Relaxed structures from a DFT study of Hg on Si's site in SiGe (F-43m)

They can include metastable forms and reference structures, such as a clean host or a free molecule. Learned potentials proposed many of the starting structures, and made any amorphous part.

A periodic cell (Ge128HgSi127, net moment 2 μB), relaxed in DD-r2SCAN (7.7% exact exchange):
256
Lattice="-11.077 11.077 11.077 11.077 -11.077 11.077 11.077 11.077 -11.077" pbc="T T T"
Si 9.692 9.691 -9.692
Ge 8.311 8.305 -8.307
Ge 8.307 13.845 -8.308
Si 6.925 9.691 -6.924
Si 12.461 9.691 -6.923
Ge 13.851 5.578 -5.498
Ge 5.54 8.306 -5.541
Ge 11.077 8.306 -5.537
Ge 8.312 11.076 -5.543
Ge 5.538 13.846 -5.538
Si 6.924 6.922 -4.155
Si 9.692 9.692 -4.155
Si 6.931 12.464 -4.162
Si 4.152 15.23 -4.153
Si 15.239 4.162 -4.145
Si 12.463 6.949 -4.127
Ge 2.769 2.768 -2.77
Ge 8.31 2.77 -2.771
Ge 13.849 2.773 -2.769
Ge 5.54 5.536 -2.771
Ge 11.077 5.54 -2.77
Ge 8.308 8.307 -2.77
Ge 5.549 11.076 -2.78
Ge 8.304 13.847 -2.766
Ge 5.535 16.613 -2.765
Ge 2.77 19.382 -2.766
Si 4.151 1.385 -1.382
Si 9.692 1.384 -1.385
Si 15.231 1.384 -1.385
Si 1.385 4.153 -1.384
Si 6.924 4.153 -1.385
Si 12.461 4.154 -1.385
Si 4.153 6.922 -1.386
Si 9.692 6.922 -1.384
Si 6.923 9.694 -1.383
Si 4.16 12.463 -1.391
Si 6.916 15.227 -1.378
Si 4.149 17.993 -1.378
Ge 2.817 10.964 -0.114
Ge 2.768 -0.002 0.001
Ge 8.308 0.001 0
Ge 13.845 0.001 -0.002
Ge 19.385 -0.001 0.001
Ge 0.005 2.769 0.006
Ge 5.539 2.769 -0.001
Ge 11.077 2.769 -0.002
Ge 16.614 2.767 0
Ge 2.77 5.537 -0.001
Ge 8.312 5.534 -0.001
Ge 13.843 5.538 0
Ge 5.548 8.298 -0.001
Ge 11.076 8.309 0.001
Ge 8.306 11.079 0.002
Ge 5.527 13.85 0.018
Ge 2.772 16.604 0.018
Ge 0.001 19.384 0.002
Si 4.153 -1.386 1.384
Si 9.702 -1.375 1.383
Si 15.228 -1.382 1.385
Si 1.385 1.384 1.386
Si 6.922 1.384 1.384
Si 12.462 1.386 1.384
Si 18 1.384 1.385
Si 15.223 4.146 1.383
Si -1.385 4.153 1.386
Si 4.154 4.153 1.384
Si 9.694 4.151 1.385
Si 1.382 6.919 1.383
Si 6.93 6.916 1.387
Si 12.46 6.923 1.385
Si 4.159 9.688 1.386
Si 9.691 9.692 1.385
Hg 1.433 12.511 1.43
Si 6.923 12.464 1.387
Si 4.191 15.269 1.424
Si 1.386 18 1.387
Ge 2.772 -2.77 2.773
Ge 8.324 -2.753 2.769
Ge 13.846 -2.77 2.768
Ge 0.001 -0.002 2.769
Ge 5.537 0 2.767
Ge 11.082 0.005 2.769
Ge 16.616 -0.001 2.769
Ge 2.766 2.77 2.766
Ge 8.307 2.769 2.768
Ge 13.843 2.767 2.77
Ge -0.001 5.537 2.771
Ge 5.537 5.539 2.769
Ge 11.075 5.54 2.769
Ge 16.601 5.525 2.771
Ge 2.765 8.307 2.766
Ge 8.304 8.311 2.771
Ge 13.844 8.307 2.769
Ge -0.113 10.964 2.823
Ge 5.527 11.095 2.774
Ge 0.018 16.604 2.774
Ge 2.868 13.945 2.875
Si 4.145 1.382 4.146
Si 9.695 -4.152 4.151
Si 4.161 -4.146 4.162
Si 6.924 -1.382 4.151
Si 12.462 -1.385 4.152
Si -1.382 1.385 4.151
Si 9.692 1.386 4.152
Si 15.231 1.384 4.153
Si 1.383 4.153 4.155
Si 6.921 4.153 4.152
Si 12.461 4.155 4.153
Si 17.998 4.153 4.153
Si -1.386 6.922 4.154
Si 4.152 6.924 4.153
Si 9.691 6.925 4.153
Si 15.229 6.922 4.153
Si -4.156 9.691 4.154
Si 1.387 9.687 4.162
Si 6.916 9.699 4.15
Si -1.391 12.465 4.162
Si 4.195 12.5 4.196
Si 9.69 12.461 4.154
Si -4.153 15.23 4.153
Si 1.422 15.272 4.196
Si -1.379 17.993 4.15
Ge 8.315 -5.535 5.542
Ge 5.541 -2.761 5.542
Ge 11.078 -2.772 5.533
Ge 2.766 0 5.538
Ge 8.305 0.001 5.533
Ge 13.847 -0.001 5.536
Ge -0.001 2.769 5.54
Ge 5.523 2.77 5.524
Ge 11.076 2.771 5.536
Ge -2.771 5.536 5.541
Ge 2.768 5.539 5.538
Ge 8.305 5.541 5.536
Ge 13.845 5.538 5.539
Ge -5.541 8.306 5.541
Ge 5.536 8.312 5.537
Ge 11.075 8.313 5.534
Ge 2.774 11.095 5.53
Ge 8.306 11.078 5.54
Ge -5.539 13.846 5.538
Ge 0.017 13.851 5.53
Ge -2.766 16.613 5.537
Ge -0.001 8.297 5.55
Ge -2.78 11.076 5.55
Ge 5.578 13.852 5.579
Si 9.695 -6.926 6.925
Si 6.923 -4.153 6.924
Si 12.458 -4.177 6.9
Si 4.15 -1.382 6.925
Si 9.688 -1.389 6.914
Si 15.23 -1.386 6.921
Si 1.383 1.384 6.923
Si 6.899 1.381 6.9
Si 12.459 1.383 6.919
Si -1.386 4.153 6.925
Si 4.152 4.153 6.922
Si 9.69 4.153 6.921
Si -4.156 6.922 6.925
Si 1.387 6.915 6.931
Si 6.922 6.925 6.922
Si 12.464 6.931 6.915
Si -6.925 9.691 6.925
Si -1.384 9.694 6.925
Si 4.15 9.699 6.918
Si 9.692 9.693 6.922
Si -4.162 12.464 6.932
Si 1.386 12.464 6.924
Si 6.949 12.464 6.95
Si -1.379 15.228 6.918
Ge 8.325 -8.308 8.326
Ge 5.542 -5.535 8.316
Ge 11.078 -5.544 8.305
Ge 2.768 -2.751 8.326
Ge 8.307 -2.77 8.307
Ge 13.846 -2.804 8.273
Ge -0.001 0.001 8.309
Ge 5.533 0.001 8.305
Ge 11.071 -0.005 8.294
Ge 2.767 2.769 8.307
Ge 8.272 2.769 8.273
Ge 13.842 2.766 8.306
Ge -0.002 5.534 8.313
Ge 5.536 5.54 8.306
Ge 11.075 5.549 8.297
Ge -2.771 8.307 8.309
Ge 2.77 8.311 8.306
Ge 8.306 8.309 8.307
Ge -5.543 11.075 8.313
Ge 0.001 11.079 8.308
Ge 5.539 11.078 8.307
Si 12.45 -1.43 9.647
Si 9.647 1.374 9.646
Si 9.703 -9.694 9.703
Si 6.925 -6.926 9.696
Si 4.151 -4.152 9.696
Si 9.688 -4.162 9.689
Si 1.382 -1.374 9.703
Si 6.914 -1.388 9.689
Si -1.386 1.384 9.692
Si 4.152 1.386 9.693
Si 1.384 4.151 9.695
Si 6.921 4.153 9.691
Si 12.462 4.16 9.686
Si -1.385 6.922 9.693
Si 4.152 6.925 9.692
Si 9.693 6.924 9.694
Si -9.693 9.691 9.692
Si -4.156 9.692 9.693
Si 1.384 9.692 9.692
Si 6.922 9.693 9.693
Ge 10.963 2.818 10.963
Ge 8.305 -5.544 11.079
Ge 5.533 -2.771 11.079
Ge 11.072 -2.782 11.072
Ge 2.769 0.006 11.083
Ge 8.294 -0.005 11.071
Ge -0.003 2.768 11.078
Ge 5.536 2.77 11.076
Ge -2.772 5.539 11.078
Ge 2.768 5.539 11.076
Ge 8.297 5.549 11.076
Ge -5.538 8.306 11.078
Ge 0 8.308 11.077
Ge 5.534 8.312 11.076
Si 9.649 -1.427 12.45
Si 6.901 -4.176 12.459
Si 4.152 -1.384 12.463
Si 1.383 1.386 12.463
Si 6.919 1.383 12.46
Si -1.387 4.154 12.461
Si 4.153 4.155 12.461
Si 9.687 4.16 12.463
Si -4.13 6.948 12.464
Si 1.384 6.923 12.461
Si 6.915 6.931 12.464
Ge 8.274 -2.802 13.846
Ge -0.003 0.001 13.846
Ge 5.536 -0.001 13.848
Ge -2.771 2.772 13.85
Ge 2.769 2.766 13.844
Ge 8.306 2.766 13.843
Ge -0.001 5.537 13.844
Ge 5.538 5.538 13.846
Ge -5.501 5.576 13.852
Si 1.384 -1.382 15.228
Si 4.153 1.384 15.232
Si 1.382 4.146 15.223
Si -4.147 4.162 15.239
Si 4.153 6.922 15.229
Ge 2.768 -0.001 16.617
Ge -0.001 2.767 16.615
Ge 2.77 5.524 16.601
Si 1.384 1.384 18
Si 4.153 4.152 17.999
Ge 0 -0.001 19.386

A periodic cell (Ge128HgSi127, charge -1, net moment 1 μB), relaxed in DD-r2SCAN (7.7% exact exchange):
256
Lattice="-11.077 11.077 11.077 11.077 -11.077 11.077 11.077 11.077 -11.077" pbc="T T T"
Ge 8.309 8.308 -8.307
Si 9.695 6.922 -6.924
Si 6.926 9.692 -6.926
Ge 8.326 11.077 -5.556
Ge 13.844 5.576 -5.5
Ge 11.079 8.309 -5.535
Ge 5.541 13.844 -5.539
Si 15.234 4.16 -4.151
Si 6.925 6.92 -4.156
Si 4.16 9.686 -4.156
Si 9.694 9.693 -4.156
Si 6.949 12.459 -4.18
Si 4.152 15.227 -4.152
Si 12.464 6.949 -4.127
Ge 2.767 2.77 -2.768
Ge 8.308 2.769 -2.771
Ge 5.54 5.535 -2.771
Ge 11.077 5.538 -2.771
Ge 8.311 8.306 -2.771
Ge 5.576 11.079 -2.806
Ge 2.781 13.833 -2.766
Ge 8.306 13.846 -2.769
Ge 5.537 16.613 -2.766
Si 4.142 1.386 -1.373
Si 1.385 4.157 -1.383
Si 6.926 4.152 -1.385
Si 12.462 4.153 -1.388
Si 4.157 6.921 -1.39
Si 9.694 6.92 -1.385
Si 6.925 9.688 -1.39
Si 4.193 12.432 -1.421
Si 9.689 12.461 -1.383
Si 1.4 15.239 -1.392
Si 6.915 15.224 -1.377
Si 4.152 17.999 -1.381
Ge 2.824 11.022 -0.122
Ge 2.763 -0.001 0.006
Ge 8.308 0.002 -0.001
Ge 19.383 0 -0.001
Ge 0.003 2.772 0.003
Ge 5.537 2.771 0.002
Ge 11.08 2.766 -0.002
Ge 16.614 2.768 -0.002
Ge 2.769 5.543 0
Ge 8.315 5.53 0.001
Ge 13.844 5.537 -0.001
Ge 0.003 8.323 0.004
Ge 5.552 8.294 0.002
Ge 11.075 8.309 0.002
Ge 8.302 11.076 0
Ge 5.523 13.843 0.004
Ge 2.781 16.613 0.013
Ge 0.001 19.383 0.002
Si 4.153 9.693 1.344
Si 4.153 -1.386 1.386
Si 9.703 -1.373 1.384
Si 15.227 -1.381 1.385
Si 1.385 1.386 1.386
Si 6.922 1.386 1.385
Si 12.462 1.383 1.384
Si 18 1.385 1.384
Si 9.697 4.148 1.384
Si 15.219 4.143 1.384
Si -1.384 4.157 1.386
Si 4.153 4.158 1.385
Si 1.382 6.93 1.383
Si 6.934 6.912 1.381
Si 12.46 6.923 1.385
Si 9.688 9.692 1.385
Hg 1.432 12.414 1.433
Si 6.916 12.463 1.383
Si -1.393 15.239 1.401
Si 4.193 15.268 1.415
Si 1.386 17.998 1.387
Ge 2.772 -2.771 2.773
Ge 8.326 -2.751 2.769
Ge 13.845 -2.77 2.769
Ge 0.005 -0.001 2.764
Ge 5.538 0 2.769
Ge 11.082 0.005 2.771
Ge 16.615 0 2.769
Ge -2.769 2.77 2.767
Ge 2.768 2.773 2.769
Ge 8.306 2.771 2.77
Ge 13.84 2.764 2.771
Ge -0.001 5.543 2.77
Ge 5.535 5.546 2.77
Ge 11.075 5.539 2.77
Ge 16.597 5.52 2.769
Ge 2.756 8.336 2.756
Ge 8.3 8.311 2.77
Ge -0.122 11.022 2.824
Ge 5.51 11.09 2.756
Ge 11.073 11.078 2.769
Ge -2.767 13.833 2.782
Ge 8.302 13.846 2.77
Ge 2.824 13.968 2.824
Ge 0.012 16.613 2.782
Si -1.374 1.386 4.143
Si 4.141 6.941 4.142
Si 6.905 9.705 4.142
Si 4.16 -4.152 4.161
Si 9.694 -4.151 4.153
Si 1.385 -1.386 4.154
Si 6.926 -1.381 4.154
Si 12.463 -1.384 4.155
Si 4.15 1.385 4.151
Si 9.692 1.387 4.155
Si 15.23 1.383 4.155
Si 1.384 4.158 4.154
Si 6.919 4.157 4.153
Si 12.459 4.154 4.155
Si 17.997 4.151 4.153
Si -1.391 6.921 4.158
Si 9.688 6.926 4.153
Si 15.227 6.92 4.154
Si -4.157 9.686 4.161
Si 1.344 9.693 4.154
Si -1.422 12.432 4.194
Si 4.153 12.502 4.154
Si 9.688 12.462 4.154
Si -4.153 15.227 4.153
Si 1.414 15.268 4.194
Ge 8.311 -5.537 5.541
Ge 5.541 -2.764 5.542
Ge 11.079 -2.772 5.538
Ge 16.618 -2.772 5.534
Ge 2.768 0 5.539
Ge 8.309 0 5.539
Ge 13.849 -0.004 5.541
Ge 0.001 2.771 5.538
Ge 5.532 2.771 5.533
Ge 11.078 2.767 5.541
Ge -2.771 5.535 5.541
Ge 2.769 5.546 5.535
Ge 8.307 5.539 5.541
Ge 13.846 5.537 5.539
Ge 5.532 8.314 5.532
Ge 11.075 8.313 5.533
Ge 2.756 11.09 5.51
Ge 8.3 11.077 5.535
Ge -5.54 13.844 5.542
Ge 0.003 13.843 5.524
Ge -2.767 16.613 5.538
Ge 0.001 8.294 5.553
Ge -2.807 11.079 5.577
Ge 5.552 13.844 5.553
Si 9.694 -6.922 6.927
Si 6.925 -4.152 6.926
Si 12.464 -4.181 6.897
Si 4.154 -1.381 6.927
Si 9.695 -1.384 6.925
Si 1.384 1.386 6.923
Si 6.913 1.383 6.914
Si 12.463 1.382 6.926
Si -1.386 4.152 6.927
Si 4.152 4.157 6.92
Si 9.694 4.151 6.927
Si -4.157 6.92 6.926
Si 1.38 6.912 6.935
Si 6.919 6.927 6.92
Si 12.463 6.932 6.914
Si -6.927 9.692 6.927
Si -1.391 9.688 6.926
Si 4.141 9.705 6.906
Si 9.688 9.693 6.92
Si 1.382 12.463 6.917
Si 6.934 12.465 6.935
Si -1.378 15.224 6.916
Si -4.181 12.459 6.95
Ge 8.315 -8.308 8.316
Ge 5.54 -5.537 8.312
Ge 11.077 -5.537 8.308
Ge 2.768 -2.751 8.327
Ge 8.31 -2.768 8.311
Ge 13.844 -2.807 8.271
Ge -0.001 0.002 8.309
Ge 5.538 0 8.31
Ge 11.089 -0.012 8.311
Ge 2.769 2.771 8.307
Ge 8.297 2.762 8.298
Ge 0 5.53 8.316
Ge 5.54 5.539 8.308
Ge 11.083 5.548 8.298
Ge -8.308 8.308 8.31
Ge -2.771 8.306 8.312
Ge 2.769 8.311 8.3
Ge 8.307 8.306 8.308
Ge -5.557 11.077 8.327
Ge -0.001 11.076 8.303
Ge 5.535 11.077 8.3
Ge 11.075 11.077 8.307
Ge 2.769 13.846 8.303
Si 9.697 -9.692 9.698
Si 6.926 -6.922 9.695
Si 4.153 -4.151 9.695
Si 9.699 -4.147 9.7
Si 1.383 -1.373 9.704
Si 6.924 -1.384 9.696
Si 12.491 -1.424 9.656
Si 4.154 1.387 9.693
Si 9.684 1.369 9.684
Si 1.383 4.148 9.698
Si 6.926 4.151 9.695
Si -1.386 6.92 9.695
Si 4.152 6.926 9.689
Si 9.694 6.919 9.695
Si -4.157 9.693 9.695
Si 1.384 9.692 9.689
Si 6.919 9.693 9.689
Si 12.459 9.692 9.693
Si -1.384 12.461 9.689
Si 4.153 12.462 9.689
Ge 10.992 2.854 10.993
Ge 8.308 -5.537 11.078
Ge 5.537 -2.772 11.079
Ge 2.77 0.005 11.083
Ge 8.31 -0.012 11.09
Ge -0.003 2.766 11.081
Ge 5.54 2.767 11.079
Ge -2.771 5.538 11.078
Ge 2.769 5.539 11.076
Ge 8.297 5.548 11.084
Ge -5.536 8.309 11.079
Ge 0.001 8.309 11.075
Ge 5.532 8.313 11.076
Ge 2.768 11.078 11.074
Si 6.896 -4.181 12.465
Si 4.155 -1.384 12.463
Si 9.655 -1.424 12.492
Si 1.383 1.383 12.463
Si 6.925 1.382 12.464
Si -1.388 4.153 12.463
Si 4.154 4.154 12.46
Si -4.128 6.949 12.465
Si 1.384 6.923 12.461
Si 6.913 6.932 12.464
Si 9.692 9.692 12.46
Ge 2.768 -2.77 13.846
Ge 8.27 -2.807 13.844
Ge 2.77 2.764 13.841
Ge -0.001 5.537 13.844
Ge 5.538 5.537 13.847
Ge -5.501 5.576 13.844
Ge 5.54 -0.004 13.85
Si 1.384 -1.381 15.228
Si 4.155 1.383 15.231
Si 1.383 4.143 15.22
Si -4.152 4.16 15.235
Si 4.154 6.92 15.228
Ge 5.533 -2.772 16.619
Ge 2.768 0 16.616
Ge -0.002 2.768 16.615
Ge 2.768 5.52 16.598
Si 1.383 1.385 18
Si 4.153 4.151 17.998

A periodic cell (Ge128HgSi127, charge -2), relaxed in DD-r2SCAN (7.7% exact exchange):
256
Lattice="-11.077 11.077 11.077 11.077 -11.077 11.077 11.077 11.077 -11.077" pbc="T T T"
Si 6.927 9.69 -6.926
Si 12.463 9.688 -6.924
Ge 8.323 11.078 -5.554
Ge 13.837 5.565 -5.512
Ge 5.539 8.306 -5.54
Ge 11.077 8.303 -5.54
Ge 5.537 13.846 -5.533
Si 15.235 4.159 -4.155
Si 6.927 6.919 -4.158
Si 4.158 9.687 -4.152
Si 9.695 9.69 -4.158
Si 6.944 12.456 -4.175
Si 12.466 6.944 -4.132
Si 4.143 15.22 -4.141
Ge 2.768 2.771 -2.768
Ge 5.539 5.536 -2.77
Ge 11.077 5.537 -2.774
Ge 8.309 8.306 -2.77
Ge 5.564 11.085 -2.795
Ge 8.303 13.846 -2.767
Ge 5.533 16.611 -2.764
Ge 2.768 19.38 -2.767
Ge 2.763 13.84 -2.745
Si 4.143 1.385 -1.374
Si 15.229 1.387 -1.389
Si 1.386 4.158 -1.383
Si 6.927 4.151 -1.387
Si 12.463 4.153 -1.389
Si 4.158 6.925 -1.389
Si 9.695 6.918 -1.387
Si 1.422 9.675 -1.402
Si 6.921 9.687 -1.389
Si 4.171 12.424 -1.402
Si 9.687 12.46 -1.383
Si 6.91 15.22 -1.374
Si 4.143 17.987 -1.374
Si 1.382 20.765 -1.383
Ge 2.832 11.014 -0.063
Ge 2.764 -0.003 0.005
Ge 8.308 0.001 -0.001
Ge 13.841 0.005 -0.003
Ge 19.385 -0.001 0.001
Ge 0.004 2.772 0.005
Ge 5.538 2.771 0.001
Ge 11.081 2.764 -0.003
Ge 16.615 2.769 -0.001
Ge 2.769 5.546 0
Ge 8.323 5.523 0.001
Ge 13.845 5.538 -0.001
Ge 0.006 8.332 0.007
Ge 5.564 8.281 0.009
Ge 11.075 8.308 0.001
Ge 8.3 11.077 0
Ge 5.514 13.84 0.007
Ge 2.763 16.592 0.007
Ge -0.001 19.377 0
Si 4.171 9.675 1.347
Si 9.702 -1.374 1.385
Si 15.22 -1.374 1.385
Si 1.384 1.385 1.385
Si 6.923 1.385 1.385
Si 12.461 1.385 1.385
Si 18 1.385 1.385
Si 9.702 4.144 1.385
Si 15.22 4.144 1.385
Si -1.384 4.158 1.387
Si 4.152 4.158 1.383
Si 1.384 6.934 1.385
Si 6.944 6.902 1.38
Si 12.461 6.923 1.385
Si -1.402 9.675 1.423
Si 9.687 9.693 1.383
Hg 1.384 12.462 1.385
Si 6.912 12.462 1.385
Si 4.171 15.248 1.423
Si 1.384 17.989 1.385
Si -1.384 20.765 1.383
Ge 8.323 -2.754 2.769
Ge 13.845 -2.769 2.771
Ge 0.004 -0.003 2.765
Ge 5.538 -0.001 2.769
Ge 11.081 0.005 2.773
Ge 16.615 0.001 2.771
Ge -2.769 2.771 2.769
Ge 2.764 2.772 2.765
Ge 8.308 2.769 2.771
Ge 13.841 2.764 2.773
Ge -0.001 5.546 2.77
Ge 5.537 5.543 2.769
Ge 11.077 5.538 2.771
Ge 16.599 5.523 2.769
Ge 2.763 8.332 2.763
Ge 8.303 8.309 2.769
Ge -0.064 11.014 2.833
Ge 5.514 11.083 2.763
Ge -2.746 13.84 2.763
Ge 8.3 13.847 2.77
Ge 2.832 13.909 2.833
Ge 0.006 16.592 2.763
Ge -2.768 19.38 2.769
Ge 2.769 19.377 2.77
Si -1.375 1.385 4.144
Si 4.143 1.385 4.144
Si 4.143 6.936 4.144
Si 6.91 9.703 4.144
Si -4.142 15.22 4.144
Si -1.375 17.987 4.144
Si 4.158 -4.156 4.159
Si 9.695 -4.149 4.157
Si 6.927 -1.382 4.157
Si 12.463 -1.384 4.159
Si 9.693 1.387 4.159
Si 15.229 1.383 4.159
Si 1.382 4.158 4.153
Si 6.918 4.156 4.151
Si 12.459 4.153 4.159
Si 17.995 4.151 4.157
Si -1.39 6.925 4.159
Si 9.689 6.928 4.151
Si 15.227 6.918 4.157
Si -4.153 9.687 4.159
Si 1.346 9.675 4.172
Si -1.402 12.424 4.172
Si 4.171 12.499 4.172
Si 9.687 12.464 4.153
Si 1.422 15.248 4.172
Ge 8.309 -5.537 5.54
Ge 5.539 -2.767 5.54
Ge 11.077 -2.768 5.544
Ge 2.768 -0.002 5.538
Ge 8.309 0 5.544
Ge 13.846 0 5.547
Ge 0 2.771 5.538
Ge 5.522 2.769 5.523
Ge 11.076 2.77 5.547
Ge -2.771 5.536 5.54
Ge 2.768 5.543 5.537
Ge 8.306 5.54 5.537
Ge 13.845 5.537 5.544
Ge -5.541 8.306 5.54
Ge 5.533 8.313 5.534
Ge 11.077 8.323 5.523
Ge 2.762 11.083 5.515
Ge 8.303 11.078 5.537
Ge -5.534 13.846 5.537
Ge 0.006 13.84 5.515
Ge -2.765 16.611 5.534
Ge 0.008 8.281 5.565
Ge -2.796 11.085 5.565
Ge 5.564 13.838 5.565
Si 9.695 -6.92 6.928
Si 12.466 -4.175 6.902
Si 6.927 -4.149 6.928
Si 4.156 -1.382 6.928
Si 9.702 -1.374 6.936
Si 1.384 1.385 6.924
Si 6.901 1.39 6.902
Si 12.461 1.385 6.935
Si -1.388 4.151 6.928
Si 4.15 4.156 6.919
Si 9.687 4.159 6.925
Si -4.159 6.918 6.928
Si 1.379 6.902 6.945
Si 6.918 6.928 6.919
Si 12.456 6.944 6.902
Si -6.927 9.69 6.928
Si -1.39 9.687 6.922
Si 4.143 9.703 6.911
Si 9.689 9.695 6.919
Si -4.176 12.456 6.945
Si 1.384 12.462 6.913
Si 6.944 12.467 6.945
Si -1.375 15.22 6.911
Ge 8.323 -8.308 8.324
Ge 5.539 -5.537 8.31
Ge 11.077 -5.534 8.31
Ge 2.768 -2.754 8.324
Ge 8.312 -2.764 8.313
Ge 13.837 -2.796 8.282
Ge -0.002 0.001 8.309
Ge 5.543 0 8.31
Ge 11.083 0.006 8.332
Ge 2.77 2.769 8.309
Ge 8.281 2.761 8.282
Ge 0 5.523 8.324
Ge 5.536 5.54 8.307
Ge 11.085 5.565 8.282
Ge -2.771 8.306 8.31
Ge 2.768 8.309 8.303
Ge 8.306 8.31 8.307
Ge -5.555 11.078 8.324
Ge -0.001 11.077 8.301
Ge 5.537 11.078 8.303
Ge -2.768 13.846 8.303
Ge 2.769 13.847 8.301
Si 9.702 -9.692 9.703
Si 6.927 -6.92 9.696
Si 4.156 -4.149 9.696
Si 9.702 -4.141 9.703
Si 1.384 -1.374 9.703
Si 6.935 -1.374 9.703
Si 4.158 1.387 9.694
Si 9.675 1.422 9.675
Si 1.384 4.144 9.703
Si 6.924 4.159 9.688
Si 12.423 4.171 9.675
Si -1.388 6.918 9.696
Si 4.15 6.928 9.69
Si 9.687 6.921 9.688
Si -4.159 9.69 9.696
Si 1.382 9.693 9.688
Si 6.918 9.695 9.69
Si -1.384 12.46 9.688
Ge 11.013 2.832 11.014
Ge 8.309 -5.534 11.078
Ge 5.543 -2.768 11.078
Ge 2.772 0.005 11.082
Ge 8.331 0.006 11.084
Ge -0.004 2.764 11.082
Ge 5.546 2.77 11.077
Ge -2.774 5.537 11.078
Ge 2.77 5.538 11.078
Ge 8.281 5.565 11.086
Ge -5.54 8.303 11.078
Ge 0 8.308 11.076
Ge 5.522 8.323 11.078
Si 9.675 4.171 12.424
Si 6.901 -4.175 12.467
Si 4.158 -1.384 12.464
Si 1.384 1.385 12.462
Si 6.934 1.385 12.462
Si -1.39 4.153 12.464
Si 4.158 4.153 12.46
Si -4.133 6.944 12.467
Si 1.384 6.923 12.462
Si 6.901 6.944 12.457
Si -6.925 9.688 12.464
Ge 2.77 -2.769 13.846
Ge 8.281 -2.796 13.838
Ge -0.004 0.005 13.842
Ge 5.546 0 13.847
Ge 2.772 2.764 13.842
Ge -0.002 5.538 13.846
Ge 5.543 5.537 13.846
Ge -5.513 5.565 13.838
Si 1.384 -1.374 15.221
Si 4.158 1.383 15.23
Si 1.384 4.144 15.221
Si -4.156 4.159 15.236
Si 4.156 6.918 15.228
Ge 2.77 0.001 16.615
Ge -0.002 2.769 16.615
Ge 2.768 5.523 16.6
Si 1.384 1.385 18.001
Si 4.156 4.151 17.996
Ge 0 -0.001 19.386
